Relaxed crystal structures

NaAlO2 (R-3m), relaxed in PBE:
{"group": "R-3m", "cell": {"a": 2.899, "c": 16.079}, "sites": [["Na", "3a", 0, 0, 0], ["Al", "3b", 0, 0, 0.5], ["O", "6c", 0, 0, 0.2296]]}

NaBO2 (I-42d), relaxed in PBE:
{"group": "I-42d", "cell": {"a": 4.64, "c": 6.474}, "sites": [["B", "4a", 0, 0, 0], ["Na", "4b", 0, 0, 0.5], ["O", "8d", 0.1103, 0.25, 0.125]]}

NaB3O5 (Cc), relaxed in PBE:
{"group": "Cc", "cell": {"a": 11.207, "b": 7.147, "c": 8.81, "beta": 137.3}, "sites": [["Na", "4a", 0.6965, 0.8631, 0.9258], ["B", "4a", -0.0387, 0.0361, -0.0326], ["B", "4a", 0.0392, 0.1387, 0.306], ["B", "4a", 0.1532, 0.3113, 0.1985], ["O", "4a", 0.9838, 0.0022, 0.1542], ["O", "4a", 0.061, 0.2052, 0.0112], ["O", "4a", 0.1225, 0.2997, 0.3253], ["O", "4a", 0.0263, 0.127, 0.447], ["O", "4a", 0.2708, 0.4398, 0.2539]]}

NaB3O5 (Cc), no spin, relaxed in PBE:
{"group": "Cc", "cell": {"a": 10.983, "b": 7.445, "c": 8.992, "beta": 131.16}, "sites": [["Na", "4a", 0.2495, 0.3382, 0.6806], ["B", "4a", -0.0173, 0.0712, 0.0294], ["B", "4a", 0.0771, 0.0865, 0.3665], ["B", "4a", 0.2069, 0.2703, 0.284], ["O", "4a", 0.9735, 0.0179, 0.181], ["O", "4a", 0.0859, 0.2294, 0.0901], ["O", "4a", 0.2107, 0.1906, 0.4293], ["O", "4a", 0.0532, 0.0836, 0.4992], ["O", "4a", 0.3184, 0.3982, 0.3389]]}

NaB3O5 (C2), relaxed in PBE:
{"group": "C2", "cell": {"a": 6.28, "b": 6.201, "c": 5.599, "beta": 118.36}, "sites": [["Na", "2b", 0, 0.62, 0.5], ["B", "2a", 0, -0.1678, 0], ["B", "4c", 0.911, 0.1276, 0.2506], ["O", "4c", 0.701, 0.1884, 0.0344], ["O", "4c", 0.0575, 0.9652, 0.2427], ["O", "2b", 0, 0.2348, 0.5]]}

B2CO5 (C2), no spin, relaxed in PBE:
{"group": "C2", "cell": {"a": 5.738, "b": 6.217, "c": 6.002, "beta": 121.69}, "sites": [["C", "2a", 0, 0, 0], ["B", "4c", 0.8398, 0.2151, 0.2542], ["O", "4c", 0.824, 0.1338, 0.0338], ["O", "4c", 0.1627, 0.88, 0.2247], ["O", "2b", 0, 0.1341, 0.5]]}

Na2HfO3 (C2/m), relaxed in PBE:
{"group": "C2/m", "cell": {"a": 5.646, "b": 9.754, "c": 5.862, "beta": 109.32}, "sites": [["Hf", "4g", 0, 0.1675, 0], ["Na", "2b", 0, 0.5, 0], ["Na", "2c", 0, 0, 0.5], ["Na", "4h", 0, 0.341, 0.5], ["O", "4i", 0.1987, 0, 0.2117], ["O", "8j", 0.2577, 0.3136, 0.2085]]}

NaB3O5 (P21), relaxed in PBE:
{"group": "P2_1", "cell": {"a": 4.468, "b": 8.678, "c": 5.748, "beta": 116.84}, "sites": [["Na", "2a", 0.2625, 0.3575, 0.363], ["B", "2a", 0.1762, 0.0118, 0.1321], ["B", "2a", 0.8023, 0.1106, 0.34], ["B", "2a", 0.9267, 0.2256, 0.7661], ["O", "2a", 1.0892, 0.0989, 0.3129], ["O", "2a", 0.5468, 0.0075, 0.2375], ["O", "2a", 1.026, 0.081, 0.867], ["O", "2a", 0.056, 0.8506, 0.086], ["O", "2a", 0.7955, 0.2389, 0.4933]]}

NaB3O5 (Cc), no spin, relaxed in PBE:
{"group": "Cc", "cell": {"a": 10.409, "b": 4.411, "c": 8.83, "beta": 109.27}, "sites": [["Na", "4a", 0.25, 1.0046, 0.394], ["B", "4a", 0.0042, 0.9723, 0.0071], ["B", "4a", 0.1281, 0.4626, 0.1117], ["B", "4a", 0.8771, 0.034, 0.2037], ["O", "4a", 0.1257, 0.1506, 0.0992], ["O", "4a", 0.022, 0.6415, 0.0329], ["O", "4a", 0.8827, 0.0555, 0.0504], ["O", "4a", 0.9863, 0.0248, 0.8356], ["O", "4a", 0.2491, 0.5825, 0.2191]]}

NaB3O5 (Cc), no spin, relaxed in PBE:
{"group": "Cc", "cell": {"a": 4.485, "b": 10.251, "c": 8.77, "beta": 84.64}, "sites": [["Na", "4a", 0.065, 0.1863, 0.3575], ["B", "4a", 0.1737, 0.0611, 0.0174], ["B", "4a", 0.6648, 0.1639, 0.1188], ["B", "4a", 0.1079, 0.8812, 0.2296], ["O", "4a", 0.9699, 0.1536, 0.1017], ["O", "4a", 0.4861, 0.1076, 0.0215], ["O", "4a", 0.1353, 0.9279, 0.0829], ["O", "4a", 0.123, 0.0415, 0.8543], ["O", "4a", 0.5595, 0.2453, 0.2447]]}

NaB3O5 (Cc), relaxed in PBE:
{"group": "Cc", "cell": {"a": 10.408, "b": 4.411, "c": 8.83, "beta": 109.26}, "sites": [["Na", "4a", 0.25, 0.0044, 0.394], ["B", "4a", 0.0042, 0.9721, 0.0072], ["B", "4a", 0.1282, 0.4624, 0.1117], ["B", "4a", 0.8771, 0.0342, 0.2037], ["O", "4a", 0.1258, 0.1504, 0.0991], ["O", "4a", 0.0221, 0.6413, 0.0332], ["O", "4a", 0.8828, 0.0556, 0.0504], ["O", "4a", 0.9864, 0.0241, 0.8357], ["O", "4a", 0.2492, 0.5821, 0.2192]]}
